Relaxed structures: CsPtF6

The outermost plane of F on both faces of a (11-20) film of CsPtF6 was replaced by Cl or Br. The film has 16 atoms in its cell. They relaxed, at the in-plane lattice that an earlier step gave it.

A (11-20) film of CsPtF6, about 8 Å thick (on the ordered crystal's own axes), relaxed in PBEsol:
16
Lattice="5.3359 0 0 -1.386 6.9012 0 0 0 19.6699" pbc="T T F"
F 3.868 0.637 6.484
F 0.081 6.264 6.484
Pt 2.668 0 7.796
F 1.845 1.72 7.796
F 2.105 5.181 7.796
Cs -0.693 3.451 7.927
F 3.873 0.628 9.133
F 0.077 6.273 9.133
F 0.77 2.822 10.537
F 3.18 4.079 10.537
Cs 0 0 11.742
F 2.798 1.731 11.873
Pt 1.975 3.451 11.874
F 1.152 5.17 11.873
F 0.774 2.813 13.186
F 3.175 4.088 13.186

A (11-20) film of CsPtF6, about 8 Å thick (on the ordered crystal's own axes), relaxed in r2SCAN:
16
Lattice="5.3359 0 0 -1.386 6.9012 0 0 0 19.6699" pbc="T T F"
F 3.88 0.61 6.531
F 0.07 6.292 6.531
Pt 2.668 0 7.845
F 1.871 1.732 7.844
F 2.079 5.169 7.844
Cs -0.693 3.451 7.879
F 3.883 0.605 9.178
F 0.066 6.296 9.178
F 0.759 2.845 10.492
F 3.19 4.056 10.492
Cs 0 0 11.791
F 2.772 1.719 11.826
Pt 1.975 3.451 11.825
F 1.178 5.183 11.826
F 0.763 2.841 13.139
F 3.187 4.06 13.139

A (11-20) film of CsPtF6, about 8 Å thick (on the ordered crystal's own axes), with Cl for the outermost F, relaxed in PBEsol:
16
Lattice="5.3359 0 0 -1.386 6.9012 0 0 0 19.7014" pbc="T T F"
Cl 4.093 0.745 5.896
Cl -0.143 6.156 5.896
Pt 2.668 0 7.456
F 1.83 1.73 7.536
F 2.12 5.171 7.536
Cs -0.693 3.451 8.319
F 3.882 0.594 8.854
F 0.068 6.307 8.854
F 0.761 2.857 10.848
F 3.189 4.045 10.848
Cs 0 0 11.383
F 2.813 1.721 12.165
Pt 1.975 3.451 12.245
F 1.137 5.181 12.165
Cl 0.55 2.705 13.805
Cl 3.4 4.196 13.805

A (11-20) film of CsPtF6, about 8 Å thick (on the ordered crystal's own axes), with Cl for the outermost F, relaxed in r2SCAN:
16
Lattice="5.3359 0 0 -1.386 6.9012 0 0 0 19.7014" pbc="T T F"
Cl 4.087 0.769 5.864
Cl -0.137 6.132 5.864
Pt 2.668 0 7.434
F 1.815 1.723 7.52
F 2.135 5.178 7.52
Cs -0.693 3.451 8.317
F 3.874 0.592 8.834
F 0.076 6.309 8.834
F 0.769 2.859 10.868
F 3.181 4.043 10.868
Cs 0 0 11.384
F 2.828 1.728 12.182
F 1.122 5.173 12.182
Pt 1.975 3.451 12.267
Cl 0.556 2.681 13.837
Cl 3.394 4.22 13.837

A (11-20) film of CsPtF6, about 8 Å thick (on the ordered crystal's own axes), with Br for the outermost F, relaxed in PBEsol:
16
Lattice="5.3359 0 0 -1.386 6.9012 0 0 0 19.7014" pbc="T T F"
Br 4.128 0.859 5.694
Br -0.178 6.042 5.694
Pt 2.668 0 7.367
F 1.755 1.703 7.448
F 2.195 5.198 7.448
Cs -0.693 3.451 8.434
F 3.859 0.635 8.78
F 0.091 6.266 8.78
F 0.784 2.815 10.921
F 3.166 4.086 10.921
Cs 0 0 11.267
F 2.888 1.747 12.254
Pt 1.975 3.451 12.334
F 1.062 5.154 12.254
Br 0.515 2.591 14.007
Br 3.435 4.31 14.007

A (11-20) film of CsPtF6, about 8 Å thick (on the ordered crystal's own axes), with Br for the outermost F, relaxed in r2SCAN:
16
Lattice="5.3359 0 0 -1.386 6.9012 0 0 0 19.7014" pbc="T T F"
Br 4.128 0.887 5.654
Br -0.178 6.014 5.654
Pt 2.668 0 7.334
F 1.749 1.702 7.421
F 2.201 5.199 7.421
Cs -0.693 3.451 8.436
F 3.853 0.627 8.749
F 0.097 6.274 8.749
F 0.79 2.824 10.952
F 3.16 4.077 10.952
Cs 0 0 11.266
F 2.894 1.748 12.28
F 1.056 5.153 12.28
Pt 1.975 3.451 12.367
Br 0.515 2.564 14.048
Br 3.435 4.337 14.048
